Relaxed surfaces of ThTaN3 (Pnma)

Miller indices refer to the conventional cell with roughly a = 5.7 Å, b = 8.0 Å, c = 5.7 Å. A slab's termination, or an adsorbate's site, needn't be the most stable one. Unless it was free, the lattice is the bulk crystal's, which may come from another functional.

A (100) slab (24 N, 8 Ta and 8 Th atoms), relaxed in r2SCAN:
40
Lattice="5.6746 0 0 0 8.0426 0 0 0 26.5474" pbc="T T F"
N 1.83 4.136 8.049
N 1.83 7.928 8.049
Th 2.692 2.011 8.681
N 5.161 6.032 8.733
N 0.317 2.011 9.111
Ta 0.197 4.12 9.062
Th 2.894 6.032 9.097
Ta 0.197 7.944 9.062
N 3.889 0.344 10.04
N 3.889 3.677 10.04
N 1.043 4.377 10.75
N 1.043 7.687 10.75
Th 5.654 2.011 11.618
Ta 2.942 0.007 11.747
Ta 2.942 4.014 11.747
N 3.286 6.032 11.682
N 2.293 2.011 11.946
Th 0.036 6.032 12.189
N 4.47 0.367 12.972
N 4.47 3.654 12.972
N 1.632 4.388 13.575
N 1.632 7.676 13.575
Th 2.874 2.011 14.358
N 5.13 6.032 14.602
Ta 0.104 4.029 14.801
Ta 0.104 8.035 14.801
N 0.448 2.011 14.865
Th 2.817 6.032 14.929
N 3.88 0.355 15.797
N 3.88 3.666 15.797
N 1.051 4.365 16.507
N 1.051 7.699 16.507
Th 0.056 2.011 17.45
N 3.154 6.032 17.437
Ta 3.035 0.098 17.486
Ta 3.035 3.923 17.486
N 2.323 2.011 17.814
Th 5.529 6.032 17.867
N 4.668 0.115 18.498
N 4.668 3.907 18.498

A (001) slab (24 N, 8 Ta and 8 Th atoms), relaxed in r2SCAN:
40
Lattice="5.7389 0 0 0 8.0426 0 0 0 26.4465" pbc="T T F"
N 4.837 0.055 8.096
N 4.837 3.967 8.096
N 2.597 6.032 8.523
Th 0.196 6.032 8.752
Th 0.188 2.011 8.978
Ta 3.15 4.079 8.984
Ta 3.15 7.985 8.984
N 2.701 2.011 9.084
N 1.081 4.251 10.114
N 1.081 7.813 10.114
N 3.848 4.297 10.745
N 3.848 7.767 10.745
N 5.442 2.011 11.253
Ta 0.039 0.017 11.776
Th 3.048 2.011 11.808
Ta 0.039 4.004 11.776
Th 2.646 6.032 11.799
N 0.007 6.032 12.279
N 1.59 0.421 12.972
N 1.59 3.601 12.972
N 4.46 0.421 13.474
N 4.46 3.601 13.474
N 2.877 6.032 14.168
Th 0.178 2.011 14.639
Th 5.515 6.032 14.648
Ta 2.908 0.017 14.671
Ta 2.908 4.004 14.671
N 2.572 2.011 15.194
N 0.979 4.297 15.701
N 0.979 7.767 15.701
N 3.951 4.251 16.332
N 3.951 7.813 16.332
N 5.571 2.011 17.363
Th 3.058 2.011 17.469
Ta 0.281 4.079 17.462
Ta 0.281 7.985 17.462
Th 3.066 6.032 17.694
N 5.467 6.032 17.923
N 1.968 0.055 18.35
N 1.968 3.967 18.35

A (121) slab (48 N, 16 Ta and 16 Th atoms), relaxed in r2SCAN:
80
Lattice="8.0707 0 0 -0.0909 11.3935 0 0 0 26.6415" pbc="T T F"
N 3.94 1.851 8.08
N 7.926 9.461 8.129
N 7.963 3.744 8.175
N 4.094 7.574 8.167
N 2.036 5.541 8.726
Th 2.041 2.933 8.927
Th 5.975 2.857 9.012
Ta 4.036 0.23 9.106
N 6.154 0.417 9.137
Ta 0.068 5.415 9.141
Ta 3.979 5.916 9.144
Th 6.132 8.351 9.149
Th 2.074 8.537 9.071
N 2.029 10.977 9.101
Ta -0.089 11.089 9.102
N 6.079 5.719 9.291
N 3.867 3.91 10.117
N 0.241 7.432 10.095
N 4.383 9.647 10.173
N 0.516 1.651 10.268
N 3.82 1.054 10.827
N 3.703 6.8 10.814
N 7.747 10.276 10.821
N 0.254 4.605 10.885
N 6.099 2.755 11.405
Th 1.891 0.042 11.82
Th 5.997 0.109 11.796
Ta 4.052 8.621 11.842
N 2.022 9.02 11.848
Ta 0.063 2.741 11.869
Ta 4.105 2.915 11.878
N 6.084 7.984 11.893
Ta 0.012 8.392 11.869
Th 6.234 5.586 12.001
Th 2.142 5.546 12.057
N 2.082 2.92 12.396
N 4.345 4.56 13.01
N 0.397 6.814 13.033
N 7.823 1.148 13.071
N 4.527 10.102 13.11
N 7.625 4.071 13.532
N 4.419 1.632 13.57
N 3.683 7.36 13.608
N 7.807 9.613 13.632
N 1.999 11.253 14.245
Th 1.938 8.627 14.584
Th 5.917 8.588 14.641
N 6.068 6.19 14.748
Ta 4.108 0.039 14.772
Th 2.28 2.738 14.821
Th 6.246 2.671 14.846
N 2.059 5.154 14.794
Ta 0.029 5.552 14.8
Ta 4.069 5.782 14.773
Ta -0.024 11.258 14.764
N 6.143 0.025 15.237
N 0.351 1.726 15.815
N 4.405 3.897 15.821
N 0.378 7.373 15.827
N 3.827 9.568 15.757
N 3.656 1.129 16.373
N 7.768 4.527 16.469
N 3.84 6.741 16.547
N 0.214 10.264 16.525
N 6.072 8.454 17.351
N 6.089 2.363 17.505
Ta 0.136 2.55 17.535
Ta 4.17 3.084 17.54
N 2.052 3.196 17.541
Th 6.019 5.822 17.493
Ta 0.102 8.257 17.497
Ta 4.013 8.759 17.501
Th 2.007 5.637 17.57
Th 6.176 11.316 17.629
Th 2.04 11.24 17.714
N 2.044 8.633 17.916
N 4.225 4.713 18.513
N -0.013 6.599 18.475
N 4.188 10.429 18.467
N 0.232 0.929 18.561

A (101) slab (36 N, 12 Ta and 12 Th atoms), relaxed in r2SCAN:
60
Lattice="8.0426 0 0 0 8.0707 0 0 0 27.7101" pbc="T T F"
N 0.555 7.85 7.841
N 3.466 7.85 7.841
Th 2.011 1.646 8.117
Th 2.011 6.145 8.237
N 2.011 3.895 8.905
N 0.141 1.935 9.595
N 3.88 1.935 9.595
Ta 4.109 7.97 9.666
Ta 7.955 7.97 9.666
N 6.032 7.73 9.887
Ta 0.028 3.869 10.009
Ta 3.993 3.869 10.009
N 0.262 5.889 10.073
N 3.759 5.889 10.073
N 6.032 3.959 10.249
N 2.011 7.984 10.216
Th 6.032 1.812 11.741
Th 6.032 6.061 11.672
N 0.502 3.646 11.841
N 3.519 3.646 11.841
N 4.253 0.316 11.876
N 7.811 0.316 11.876
Th 2.011 1.591 11.883
Th 2.011 5.906 11.959
N 6.032 3.452 13.515
N 4.406 5.948 13.452
N 7.658 5.948 13.452
N 2.011 7.641 13.528
Ta 0 3.944 13.855
Ta 4.021 3.944 13.855
Ta 0 7.98 13.855
Ta 4.021 7.98 13.855
N 6.032 0.248 14.182
N 2.011 4.437 14.195
N 0.384 1.941 14.258
N 3.637 1.941 14.258
Th 6.032 1.983 15.751
Th 6.032 6.298 15.827
N 0.232 7.573 15.834
N 3.789 7.573 15.834
N 4.523 4.243 15.869
N 7.54 4.243 15.869
Th 2.011 1.828 16.038
Th 2.011 6.077 15.969
N 2.011 3.93 17.461
N 6.032 7.975 17.494
N 4.283 1.999 17.637
N 7.781 1.999 17.637
Ta 4.05 4.02 17.701
Ta 8.014 4.02 17.701
N 2.011 0.159 17.823
Ta 0.088 7.989 18.044
Ta 3.933 7.989 18.044
N 4.162 5.954 18.115
N 7.902 5.954 18.115
N 6.032 3.994 18.805
Th 6.032 1.744 19.473
Th 6.032 6.243 19.593
N 4.576 0.039 19.869
N 7.488 0.039 19.869
